Relaxed point defects in NbSi (Cmcm)

Each is one defect in a periodic cell, named by the atoms that it adds and removes. Nearby atoms may have rearranged, and its site needn't be the most stable one. Unless it was free, the lattice is the bulk crystal's, which may come from another functional.

V in place of one Nb atom (Nb23Si24V), relaxed in PBEsol:
48
Lattice="0 9.3816 0 5.2254 -4.6908 -7.4062 -5.2254 4.6908 -7.4062" pbc="T T T"
V 0.005 1.276 -13.868
Si 0.005 3.855 -13.885
Si 1.698 0.772 -12.055
Si -1.687 10.154 -12.055
Nb -1.737 3.361 -12.03
Nb 1.747 3.361 -12.03
Si 0.005 5.428 -12.041
Nb 0.005 8.042 -11.996
Si 1.763 -0.735 -10.186
Nb 0.005 1.34 -10.151
Si 0.005 3.942 -10.169
Nb -1.739 6.027 -10.174
Nb 1.749 6.027 -10.175
Si -1.752 8.646 -10.186
Nb 0.005 8.056 -8.359
Nb 3.489 -1.328 -8.333
Si 1.757 0.757 -8.324
Nb -1.752 3.369 -8.31
Nb 1.763 3.369 -8.31
Si -3.538 5.467 -8.306
Si 0.005 5.451 -8.325
Si 3.549 5.467 -8.307
Nb -3.479 8.053 -8.333
Si -1.747 10.138 -8.324
Si 1.737 -0.758 -6.48
Nb 0.005 1.335 -6.474
Nb 3.499 1.337 -6.478
Si 0.005 3.943 -6.479
Si -3.53 3.953 -6.479
Si 3.541 3.954 -6.479
Nb -1.747 6.02 -6.478
Nb 1.758 6.02 -6.479
Si -1.727 8.623 -6.479
Nb -3.488 10.718 -6.478
Si 1.762 0.754 -4.635
Nb -1.751 3.368 -4.648
Nb 1.762 3.368 -4.647
Si 0.005 5.45 -4.633
Nb 0.005 8.056 -4.599
Si -1.751 10.136 -4.635
Si 1.762 -0.734 -2.77
Nb 0.005 1.341 -2.822
Si 0.005 3.942 -2.788
Nb -1.739 6.028 -2.784
Nb 1.749 6.028 -2.783
Si -1.751 8.648 -2.77
Nb 0.005 8.044 -0.96
Si 0.005 5.429 -0.916

V in place of one Si atom (Nb24Si23V), relaxed in PBEsol:
48
Lattice="0 9.3816 0 5.2254 -4.6908 -7.4062 -5.2254 4.6908 -7.4062" pbc="T T T"
Nb 0 1.312 -13.887
V 0 3.87 -13.887
Si 0 5.443 -12.058
Si 1.743 0.752 -12.02
Nb -1.728 3.363 -12.049
Nb 1.728 3.363 -12.049
Nb 0 8.048 -12.042
Si -1.743 10.133 -12.02
Si 1.75 -0.772 -10.178
Nb 0 1.334 -10.178
Si 0 3.927 -10.169
Nb -1.737 6.009 -10.197
Nb 1.737 6.009 -10.197
Si -1.75 8.609 -10.178
Nb 3.498 -1.328 -8.318
Si 1.742 0.752 -8.331
Nb -1.741 3.353 -8.293
Nb 1.741 3.353 -8.293
Si -3.482 5.443 -8.347
Si 3.482 5.443 -8.347
Si 0 5.456 -8.332
Nb -3.498 8.053 -8.318
Nb 0 8.058 -8.306
Si -1.742 10.134 -8.331
Si 1.771 -0.744 -6.48
Nb 0 1.345 -6.48
Nb 3.463 1.376 -6.48
Si -3.488 3.963 -6.48
Si 0 3.963 -6.48
Si 3.488 3.963 -6.48
Nb -1.745 6.036 -6.48
Nb 1.745 6.036 -6.48
Si -1.771 8.638 -6.48
Nb -3.463 10.757 -6.48
Nb -1.741 3.353 -4.668
Nb 1.741 3.353 -4.668
Nb 0 8.058 -4.655
Si 1.742 0.752 -4.63
Si 0 5.456 -4.628
Si -1.742 10.134 -4.63
Si 1.75 -0.772 -2.783
Nb 0 1.334 -2.782
Si 0 3.927 -2.791
Nb -1.737 6.009 -2.764
Nb 1.737 6.009 -2.764
Si -1.75 8.609 -2.783
Si 0 5.443 -0.903
Nb 0 8.048 -0.918
